Relaxed crystal structures

Sn5Te4S (R3m), relaxed in HSE06+D3:
{"group": "R3m", "cell": {"a": 4.343, "c": 52.533}, "sites": [["Sn", "3a", 0, 0, 0], ["Sn", "3a", 0, 0, 0.1942], ["Sn", "3a", 0, 0, 0.3882], ["Sn", "3a", 0, 0, 0.597], ["Sn", "3a", 0, 0, 0.7912], ["Te", "3a", 0, 0, 0.0887], ["Te", "3a", 0, 0, 0.2974], ["Te", "3a", 0, 0, 0.4917], ["Te", "3a", 0, 0, 0.8945], ["S", "3a", 0, 0, 0.6926]]}
